Relaxed point defects in La2NiO4 (Cmce)

Each is one defect in a periodic cell, named by the atoms that it adds and removes. Nearby atoms may have rearranged, and its site needn't be the most stable one. Unless it was free, the lattice is the bulk crystal's, which may come from another functional.

One interstitial O atom (La4Ni2O9), relaxed in r2SCAN+U with the lattice free:
15
Lattice="5.7247 -0.0062 -0.0192 5.7061 -0.0166 5.5462 8.5921 -6.2903 -0.0157" pbc="T T T"
Ni 5.668 -0.107 -0.001
La 11.495 -4.546 0.056
O 8.25 -4.18 0.121
O 9.415 -3.575 0.766
O 4.254 -0.236 1.425
O 7.091 -0.066 1.394
O 11.674 -4.08 2.542
Ni 17.114 -6.281 2.763
La 14.138 -4.585 2.759
La 5.786 -1.741 2.833
O 8.272 -2.208 3.121
O 18.519 -6.271 4.176
O 15.662 -5.974 4.158
O 11.673 -2.205 5.248
La 8.394 -1.608 5.467

One interstitial C atom (CLa20Ni10O40), relaxed in r2SCAN+U with the lattice free:
71
Lattice="2.7588 -6.2669 -5.6119 8.27 6.2544 0.0111 24.8088 6.2663 5.6038" pbc="T T T"
O 9.718 -0.193 -4.184
O 12.445 -0.113 -4.219
O 13.856 2.21 -3.089
O 19.305 2.222 -3.079
La 11.033 1.683 -2.88
La 16.554 1.729 -2.85
La 5.462 -1.771 -2.755
La 16.576 -1.681 -2.757
Ni 8.327 -0.03 -2.806
Ni 13.814 0.018 -2.817
Ni 19.296 0.053 -2.821
La 11.12 -1.724 -2.728
O 8.298 -2.203 -2.56
O 13.751 -2.216 -2.556
O 2.869 -2.224 -2.534
O 15.18 0.127 -1.412
O 23.489 0.071 -1.408
O 6.933 0.152 -1.42
O 9.686 0.171 -1.401
O 12.442 0.175 -1.399
O 17.938 0.196 -1.412
O 20.692 0.174 -1.43
O 4.171 0.281 -1.433
O 8.365 4.041 -0.277
O 13.762 4.042 -0.335
O 19.303 4.041 -0.304
O 24.827 4.053 -0.3
O 30.087 4.042 -0.172
La 27.59 4.543 -0.055
La 11.07 4.55 -0.052
La 16.541 4.566 -0.116
La 22.125 4.554 -0.086
Ni 16.564 0.014 -0.022
Ni 22.077 -0.039 -0.042
Ni 5.538 0.056 -0.02
La 2.762 1.728 0.046
La 19.283 1.727 0.037
La 24.859 1.737 -0.004
Ni 19.331 6.244 0.01
La 8.3 1.724 0.092
La 13.788 1.712 0.078
La 33.172 4.565 0.072
O 16.522 2.248 0.215
O 22.185 2.207 0.172
O 11.095 2.229 0.31
O 27.533 2.22 0.278
O 5.656 2.247 0.384
O 20.698 6.038 1.426
O 31.736 6.038 1.391
O 12.426 6.107 1.381
O 15.18 6.075 1.385
O 17.909 6.132 1.376
O 26.221 6.062 1.381
O 23.466 6.195 1.396
O 28.978 6.235 1.401
O 27.252 8.5 2.432
O 21.979 8.527 2.531
O 33.175 8.458 2.481
La 30.494 7.814 2.611
La 24.816 7.983 2.704
Ni 22.101 6.165 2.807
Ni 27.582 6.366 2.784
La 19.39 7.974 2.764
C 22.275 4.207 2.906
La 19.086 4.562 2.857
La 24.935 4.559 2.851
O 16.506 4.067 3.091
O 29.535 9.877 3.51
O 26.225 6.414 4.199
O 23.465 6.483 4.2
Ni 24.845 6.28 5.59

One interstitial Cu atom (CuLa20Ni10O40, net moment 1 μB), relaxed in r2SCAN+U with the lattice free:
71
Lattice="2.7432 -6.2298 -5.6256 8.2973 6.2485 0.0134 24.9053 6.2414 5.7248" pbc="T T T"
O 9.674 -0.147 -4.166
O 12.428 -0.076 -4.222
O 19.237 2.185 -3.098
O 13.683 2.275 -3.138
La 16.648 1.704 -3.028
La 10.994 1.733 -2.896
La 11.078 -1.706 -2.771
La 16.539 -1.749 -2.815
Ni 8.264 0.02 -2.804
Ni 13.779 0.139 -2.804
O 13.7 -2.213 -2.661
La 5.529 -1.694 -2.712
Ni 19.314 -0.084 -2.72
O 8.215 -2.241 -2.569
O 2.688 -2.208 -2.461
O 6.877 0.128 -1.409
O 9.631 0.125 -1.366
O 4.117 0.161 -1.365
O 12.341 0.166 -1.447
O 23.473 0.329 -1.362
O 17.877 -0.049 -1.32
O 20.704 0.212 -1.316
O 15.101 0.312 -1.326
O 24.323 3.725 -0.677
Cu 16.28 1.271 -0.281
O 19.436 4.05 -0.314
O 8.337 4.028 -0.153
O 13.649 4.047 -0.223
O 30.43 4.069 -0.188
La 22.068 4.51 -0.087
La 16.639 4.616 -0.095
La 2.745 1.711 0.049
La 11.031 4.558 0.01
Ni 13.813 6.202 0.014
Ni 19.33 6.183 0.037
Ni 27.625 0.038 0.121
Ni 22.115 0.085 0.092
La 8.3 1.712 0.08
La 13.519 1.727 0.069
La 27.813 4.567 0.051
La 33.145 4.563 0.062
La 19.386 1.732 0.236
La 24.859 1.691 0.188
O 5.596 2.212 0.247
O 11.012 2.202 0.313
Ni 25.073 5.275 0.253
O 27.59 2.236 0.365
O 21.95 2.217 0.482
O 17.11 2.532 0.694
O 15.234 6.017 1.411
O 23.542 5.628 1.525
O 17.972 6.078 1.479
O 20.729 6.127 1.46
O 31.818 6.136 1.479
O 12.45 6.167 1.454
O 26.274 6.157 1.529
O 29.083 6.038 1.562
O 22.398 8.411 2.386
O 27.781 8.444 2.704
O 33.196 8.471 2.698
La 19.269 7.91 2.799
Ni 22.146 6.178 2.864
Ni 27.661 6.222 2.941
La 24.884 7.971 2.9
La 30.368 7.987 2.903
La 19.389 4.508 2.985
La 24.969 4.546 3.111
O 16.745 4.007 3.302
O 21.909 4.029 3.341
O 23.475 6.336 4.345
O 26.273 6.431 4.351

One interstitial Be atom (BeLa20Ni10O40, net moment 2 μB), relaxed in r2SCAN+U with the lattice free:
71
Lattice="2.7471 -6.2783 -5.653 8.2343 6.2328 0.0457 24.722 6.25 5.6836" pbc="T T T"
La 5.521 -4.472 -5.399
O 12.399 -0.153 -4.22
O 9.657 -0.071 -4.195
O 19.278 2.205 -3.059
O 13.87 2.207 -2.959
La 11.014 1.669 -2.89
La 16.493 -1.716 -2.787
Ni 13.757 -0.031 -2.78
Ni 8.261 0.08 -2.808
La 16.511 1.698 -2.795
La 5.704 -1.674 -2.715
La 10.966 -1.722 -2.744
O 13.741 -2.209 -2.554
O 8.359 -2.181 -2.505
O 10.336 3.677 -2.045
O 12.364 0.138 -1.397
O 15.12 0.102 -1.382
O 20.601 0.079 -1.38
O 6.867 0.189 -1.403
O 17.866 0.163 -1.411
O 23.35 0.185 -1.383
O 9.614 0.282 -1.381
O 4.022 0.379 -1.436
O 24.77 4.005 -0.304
O 19.147 4.003 -0.237
O 30.289 4.029 -0.247
O 13.663 4.092 -0.233
O 8.121 4.091 -0.135
La 27.428 4.506 -0.145
Ni 5.477 0.092 -0.014
Ni 11.002 0.057 0.021
La 11.015 4.54 0.049
La 21.964 4.549 -0.044
La 33.026 4.532 -0.01
La 16.554 4.559 0.018
La 19.248 1.642 0.142
La 13.73 1.74 0.075
La 24.743 1.699 0.074
La 8.233 1.76 0.102
Ni 24.732 6.204 0.057
Ni 30.211 6.155 0.079
O 16.426 2.232 0.261
O 21.871 2.208 0.303
O 27.482 2.198 0.262
O 11.122 2.224 0.436
O 5.527 2.259 0.368
O 15.121 6.136 1.42
O 23.324 6.072 1.431
O 31.648 6.069 1.435
O 20.607 6.028 1.456
O 28.838 6.036 1.541
O 12.39 6.149 1.47
O 17.879 6.121 1.467
O 26.11 6.13 1.477
Ni 27.784 4.799 2.516
O 32.738 8.476 2.506
O 22.002 8.469 2.562
La 24.677 7.945 2.742
O 27.465 8.402 2.659
Ni 16.492 6.277 2.837
La 19.223 7.976 2.837
La 30.265 7.988 2.767
La 19.271 4.563 2.935
La 24.705 4.554 2.935
Ni 21.973 6.251 2.857
O 16.473 4.046 2.999
O 21.928 4.055 3.163
Be 27.464 6.948 3.347
O 23.381 6.417 4.248
O 26.199 6.577 4.211
Ni 24.773 6.334 5.652

One interstitial F atom (FLa20Ni10O40, net moment 1 μB), relaxed in r2SCAN+U with the lattice free:
71
Lattice="2.7511 -6.266 -5.5356 8.2551 6.262 0.0052 24.7733 6.2562 5.5524" pbc="T T T"
O 9.641 -0.104 -4.17
O 12.395 -0.046 -4.189
O 19.306 2.198 -2.993
La 16.419 1.718 -2.864
O 13.837 2.198 -2.936
O 2.91 -2.213 -2.758
La 5.473 -1.724 -2.79
La 11.012 -1.727 -2.785
Ni 13.756 -0.006 -2.779
Ni 19.235 0.022 -2.761
Ni 8.253 0.053 -2.788
La 11.017 1.7 -2.848
La 16.564 -1.692 -2.697
O 8.203 -2.197 -2.632
O 13.661 -2.194 -2.636
O 4.068 0.143 -1.463
O 12.378 0.115 -1.388
O 15.139 0.06 -1.38
O 6.867 0.157 -1.387
O 9.615 0.237 -1.396
O 17.848 0.233 -1.385
O 20.599 0.123 -1.339
O 18.938 4.05 -0.461
O 22.398 2.201 -0.252
O 13.712 4.049 -0.265
O 24.924 4.099 -0.17
O 8.256 4.037 -0.13
La 22.041 4.539 -0.104
La 16.488 4.557 -0.13
Ni 5.476 0.001 -0.027
Ni 16.515 0.039 0.022
Ni 22.01 0.038 0.008
La 24.767 1.731 0.009
La 2.682 1.767 0.017
La 19.182 1.763 -0.047
La 11.047 4.537 -0.003
La 27.516 4.544 0.015
La 33.066 4.548 0.015
Ni 19.241 6.232 -0.008
La 8.294 1.704 0.096
La 13.732 1.706 0.063
O 27.584 2.189 0.149
O 30.083 4.121 0.082
O 5.39 2.211 0.19
O 11.05 2.209 0.233
O 16.428 2.233 0.256
F 20.614 3.188 1.412
O 20.644 6.043 1.379
O 12.38 6.098 1.367
O 17.872 6.074 1.399
O 23.398 6.106 1.384
O 15.11 6.178 1.368
O 31.613 6.224 1.41
O 26.21 6.259 1.461
O 28.815 6.494 1.464
O 33.076 8.481 2.508
O 21.898 8.486 2.571
La 24.762 4.53 2.826
Ni 22.033 6.139 2.783
Ni 27.507 6.346 2.798
La 19.328 7.99 2.773
La 24.735 8.018 2.779
La 30.373 8.01 2.781
La 19.166 4.563 2.864
O 16.353 4.098 3.045
O 27.101 8.495 3.106
O 22.405 4.019 3.198
O 20.633 6.092 4.15
O 26.217 6.121 4.119
O 23.412 6.465 4.153
Ni 24.785 6.261 5.524

One interstitial Co atom (CoLa20Ni10O40, net moment 1 μB), relaxed in r2SCAN+U with the lattice free:
71
Lattice="2.7356 -6.2433 -5.5981 8.2834 6.2873 -0.0113 24.837 6.296 5.6447" pbc="T T T"
Ni 11.022 0.083 -5.572
O 12.383 -0.212 -4.169
O 9.61 -0.035 -4.2
O 13.63 2.312 -3.066
O 19.315 2.296 -3.129
La 16.571 1.755 -2.903
La 10.919 -1.67 -2.791
La 16.496 -1.701 -2.809
Ni 8.233 0.052 -2.776
Ni 13.769 0.075 -2.79
Ni 19.297 0.074 -2.786
La 11.043 1.781 -2.847
La 5.46 -1.648 -2.717
O 8.308 -2.196 -2.575
O 2.629 -2.192 -2.451
O 13.959 -2.2 -2.504
O 6.868 0.099 -1.377
O 12.36 0.138 -1.415
O 4.121 0.185 -1.42
O 9.633 0.177 -1.397
O 20.676 0.231 -1.377
O 17.914 0.29 -1.392
O 23.427 0.326 -1.378
O 15.151 0.423 -1.428
O 25.471 3.574 -0.774
O 13.635 4.113 -0.253
O 19.275 4.078 -0.291
O 30.405 4.132 -0.257
O 8.176 4.078 -0.166
La 16.595 4.645 -0.064
La 21.788 4.578 -0.092
La 27.622 4.597 -0.08
Ni 5.489 0.018 0.005
Ni 10.999 0.073 0.009
Ni 22.031 0.073 0.045
Ni 16.51 0.43 -0.012
La 8.239 1.738 0.05
La 13.717 1.79 0.008
La 11.069 4.603 -0.04
La 33.04 4.571 -0.004
La 2.708 1.74 0.085
La 19.305 1.739 0.137
La 24.783 1.602 0.194
O 5.576 2.227 0.244
O 11.037 2.255 0.251
O 21.878 2.253 0.383
O 27.82 2.271 0.417
O 16.525 2.41 0.383
Co 24.54 4.561 0.387
O 23.45 5.859 1.323
O 15.159 6.101 1.417
O 28.925 6.098 1.433
O 12.39 6.244 1.39
O 17.92 6.2 1.393
O 20.651 6.173 1.43
O 26.132 6.266 1.433
O 31.674 6.168 1.465
O 22.223 8.481 2.304
O 27.642 8.543 2.566
La 19.294 7.996 2.711
O 33.024 8.53 2.734
Ni 22.084 6.252 2.8
Ni 27.547 6.346 2.836
La 24.776 8.091 2.789
La 30.305 8.075 2.804
La 19.292 4.576 2.926
O 16.777 4.099 3.092
La 24.876 4.589 3.117
O 21.946 4.099 3.234
O 23.458 6.473 4.233
O 26.209 6.483 4.28

One interstitial Fe atom (FeLa20Ni10O40, net moment 2 μB), relaxed in r2SCAN+U with the lattice free:
71
Lattice="2.7616 -6.2564 -5.62 8.2881 6.2611 -0.0087 24.8779 6.237 5.6401" pbc="T T T"
O 12.424 -0.153 -4.254
O 9.672 -0.042 -4.192
O 13.862 2.235 -3.188
O 19.464 2.226 -3.223
La 16.517 1.722 -3.03
La 11.049 1.715 -2.918
La 11.055 -1.729 -2.806
La 16.588 -1.739 -2.816
Ni 8.269 0.014 -2.79
Ni 13.782 0.03 -2.843
Ni 19.311 0.067 -2.794
La 5.532 -1.721 -2.719
O 8.3 -2.234 -2.598
O 13.621 -2.179 -2.59
O 2.939 -2.275 -2.463
O 12.361 0.235 -1.463
O 4.099 0.146 -1.401
O 6.864 0.082 -1.42
O 9.634 0.139 -1.375
O 15.143 0.244 -1.436
O 20.717 0.154 -1.392
O 23.455 0.238 -1.404
O 17.905 0.487 -1.427
O 24.201 3.624 -0.73
O 19.429 4.056 -0.357
O 13.81 4.038 -0.272
O 30.478 4.055 -0.295
O 8.141 4.067 -0.194
La 22.03 4.527 -0.145
La 27.903 4.527 -0.064
La 11.038 4.556 -0.058
La 16.606 4.594 -0.074
Ni 27.625 0.017 0.021
Ni 22.096 0.081 0.034
Fe 16.501 0.467 -0.043
La 2.746 1.705 0.01
La 8.263 1.725 0.013
La 13.649 1.725 0.045
La 33.117 4.533 -0.032
Ni 13.794 6.214 -0.027
Ni 19.318 6.232 -0.012
La 24.811 1.617 0.181
La 19.378 1.771 0.161
O 5.501 2.224 0.179
O 27.905 2.179 0.201
O 11.013 2.217 0.29
O 21.891 2.223 0.434
Ni 25.285 4.501 0.396
O 16.891 2.407 0.576
O 26.252 5.83 1.357
O 17.968 5.992 1.44
O 12.421 6.066 1.385
O 20.721 6.096 1.388
O 31.776 6.128 1.416
O 15.208 6.163 1.366
O 23.503 6.272 1.389
O 29.054 6.095 1.475
O 21.986 8.512 2.355
O 27.538 8.485 2.633
La 19.282 8.021 2.717
Ni 27.615 6.074 2.822
Ni 22.092 6.405 2.793
La 30.371 7.956 2.83
O 33.042 8.45 2.756
La 19.431 4.598 2.893
La 24.919 8.046 2.874
La 24.707 4.551 3.038
O 16.368 4.084 3.213
O 22.093 4.072 3.178
O 26.221 6.255 4.198
O 23.445 6.506 4.253

One interstitial Li atom (La20LiNi10O40, net moment 1 μB), relaxed in r2SCAN+U with the lattice free:
71
Lattice="2.7377 -6.253 -5.6174 8.2473 6.2745 -0.0074 24.7322 6.2802 5.6329" pbc="T T T"
O 9.604 -0.223 -4.175
O 12.336 -0.108 -4.21
O 13.666 2.249 -3.087
La 10.933 1.758 -2.858
O 19.289 2.236 -2.929
La 16.443 -1.682 -2.793
Ni 13.724 0.049 -2.825
Ni 8.178 0.141 -2.779
La 16.418 1.767 -2.805
La 5.476 -1.735 -2.695
La 10.989 -1.669 -2.741
O 13.75 -2.186 -2.609
O 2.762 -2.18 -2.447
O 7.932 -2.138 -2.336
O 12.315 0.121 -1.429
O 17.812 0.113 -1.447
O 20.569 0.076 -1.384
O 9.563 0.186 -1.378
O 15.064 0.157 -1.378
O 23.328 0.186 -1.444
O 4.153 0.436 -1.38
O 6.794 0.661 -1.406
Li 5.429 1.544 -0.568
O 24.687 4.06 -0.364
O 13.42 3.848 -0.314
O 30.277 4.033 -0.284
O 8.435 4.07 -0.309
O 19.142 4.071 -0.328
La 21.996 4.597 -0.151
La 19.175 1.733 -0.052
La 27.47 4.586 -0.084
La 32.945 4.706 -0.055
Ni 13.834 5.824 -0.104
La 24.789 1.781 -0.005
La 11.002 4.509 -0.022
La 16.586 4.544 -0.022
Ni 8.243 6.227 -0.007
Ni 24.725 6.237 -0.01
Ni 30.217 6.212 -0.043
Ni 19.214 6.282 0.005
La 2.582 1.677 0.124
La 13.657 1.653 0.104
O 21.905 2.263 0.069
La 8.27 1.755 0.197
O 16.549 2.193 0.249
O 10.956 2.184 0.347
O 27.442 2.25 0.325
O 5.886 2.611 0.715
O 15.164 5.942 1.36
O 20.627 6.064 1.376
O 23.377 6.066 1.416
O 26.121 6.06 1.396
O 28.861 6.074 1.393
O 31.598 6.249 1.375
O 12.399 6.259 1.401
O 17.906 6.129 1.463
O 27.496 8.505 2.343
La 30.158 8.012 2.423
O 33.153 8.567 2.363
O 22.048 8.489 2.527
La 24.721 7.972 2.676
Ni 16.484 6.176 2.813
Ni 21.989 6.226 2.8
Ni 27.503 6.341 2.82
La 19.2 7.972 2.801
La 19.256 4.519 2.87
La 24.782 4.563 2.91
O 16.559 3.989 3.094
O 21.954 3.996 3.111
O 23.355 6.405 4.229
O 26.083 6.518 4.196

One interstitial B atom (BLa20Ni10O40, net moment 1 μB), relaxed in r2SCAN+U with the lattice free:
71
Lattice="2.8196 -6.3133 -5.5302 8.3044 6.2441 0.0021 25.0094 6.1145 5.5743" pbc="T T T"
O 9.715 -0.282 -4.203
O 12.515 -0.204 -4.176
O 15.334 -0.216 -4.044
O 19.334 2.067 -2.995
O 13.834 2.103 -2.945
Ni 8.323 -0.065 -2.754
La 11.134 1.566 -2.848
La 5.506 -1.784 -2.715
La 11.125 -1.828 -2.745
Ni 13.889 -0.12 -2.739
La 16.691 1.554 -2.729
O 8.213 -2.308 -2.632
O 13.781 -2.323 -2.62
La 16.732 -1.884 -2.557
O 2.864 -2.289 -2.548
O 12.414 0.019 -1.468
O 17.997 -0.062 -1.366
O 9.71 -0.036 -1.378
O 6.905 0.111 -1.39
O 23.612 0.092 -1.399
O 20.821 0.033 -1.319
O 4.136 0.237 -1.329
O 15.171 -0.012 -1.184
O 13.651 4.012 -0.372
O 25.453 3.648 -0.262
O 19.585 3.934 -0.304
O 30.709 3.831 -0.153
O 8.555 3.964 -0.193
La 13.749 1.657 -0.058
La 27.783 4.346 -0.05
La 22.02 4.411 -0.092
La 16.664 4.516 -0.063
Ni 8.304 6.108 -0.051
Ni 11.119 -0.08 0.005
Ni 22.246 0.008 0.043
La 19.373 1.586 0.048
La 8.291 1.662 0.038
La 11.171 4.471 0.048
Ni 13.852 6.2 0.039
La 2.686 1.672 0.09
La 25.059 1.479 0.163
O 11.131 2.132 0.213
O 17.074 2.341 0.207
La 33.183 4.266 0.207
Ni 24.841 5.97 0.206
O 27.883 1.935 0.275
O 5.705 2.173 0.33
O 22.241 2.116 0.381
O 20.876 6.063 1.343
O 15.242 5.878 1.415
O 26.41 6.009 1.42
O 18.028 6.057 1.4
O 29.202 5.974 1.457
O 31.911 6.012 1.461
O 23.519 5.232 1.715
O 14.626 2.379 2.016
La 25.123 7.923 2.596
O 27.821 8.379 2.554
La 19.227 7.88 2.694
O 33.481 8.22 2.69
Ni 16.625 6.113 2.803
Ni 27.816 6.236 2.806
La 30.513 7.763 2.756
La 25.499 4.269 2.897
La 19.483 4.512 2.89
B 22.898 5.104 2.937
Ni 21.861 7.496 2.991
O 16.946 3.964 3.115
O 22.071 4.003 3.167
O 23.479 5.765 4.019
O 26.389 6.241 4.169
